Relaxed surfaces of IrRu7B16 (Imm2)

Miller indices refer to the conventional cell with roughly a = 5.8 Å, b = 9.3 Å, c = 8.1 Å. A slab's termination, or an adsorbate's site, needn't be the most stable one. Unless it was free, the lattice is the bulk crystal's, which may come from another functional.

A (110) slab (48 B, 3 Ir and 21 Ru atoms), relaxed in r2SCAN with the first 24 atoms held:
72
Lattice="6.8052 0 0 -1.9982 6.5052 0 0 0 27.6028" pbc="T T F"
B 1.675 1.962 12.098
B 5.617 2.688 12.12
B 4.085 5.212 12.102
B 1.222 5.95 12.101
Ru 5.002 0.545 12.586
Ru 3.537 3.177 12.576
Ru 0.59 3.805 12.565
Ru -0.856 6.442 12.576
B 0.062 1.779 13.05
B 5.321 4.3 13.049
B 2.458 5.022 13.031
B 2.921 1.041 13.053
B 2.011 0.339 14.543
B 0.47 2.869 14.54
B 4.42 3.572 14.535
B 2.889 6.137 14.543
Ru -0.063 0.839 15.02
Ru 3.796 1.436 15.021
Ir 2.334 4.084 15.02
Ru -0.626 4.703 15.019
B 1.721 1.945 15.499
B 5.654 2.675 15.497
B 4.134 5.217 15.496
B 1.233 5.928 15.505
B 4.952 3.119 7.208
B 1.244 0.876 7.346
B -0.233 3.379 7.345
B 3.628 4.107 7.312
B 4.151 0.139 7.369
Ru 6.058 1.299 7.749
Ru 3.067 1.94 7.726
Ru -1.307 5.177 7.722
Ru 1.628 4.573 7.8
B 0.542 6.403 7.942
B 3.434 5.694 8.025
B 1.025 2.47 8.084
B 2.916 1.081 9.632
B 0.027 1.79 9.632
B 5.329 4.345 9.631
B 2.444 5.048 9.657
Ir 4.766 2.263 10.207
Ru 1.826 2.92 10.178
Ru 0.358 5.551 10.174
Ru 4.243 6.167 10.16
B 4.158 0.131 10.6
B 1.302 0.877 10.599
B -0.233 3.412 10.581
B 3.708 4.122 10.587
B 3.635 0.509 16.997
B 0.776 1.257 17.003
B -0.777 3.762 17.001
B 3.18 4.497 17.024
Ru 5.507 1.72 17.422
Ru 2.581 2.351 17.43
Ru 1.101 4.959 17.41
Ru 4.973 5.609 17.415
B 2.025 0.311 17.918
B 2.89 6.097 17.943
B 0.487 2.839 17.958
B 4.436 3.574 17.961
B 2.411 1.493 19.595
B -0.488 2.167 19.63
B 4.799 4.738 19.634
B 1.908 5.409 19.566
Ru 5.672 0.048 19.827
Ru 1.308 3.291 19.836
Ir -0.148 5.933 19.843
Ru 4.257 2.689 19.857
B 3.693 0.529 20.268
B 0.802 1.218 20.266
B -0.711 3.781 20.278
B 3.198 4.489 20.269
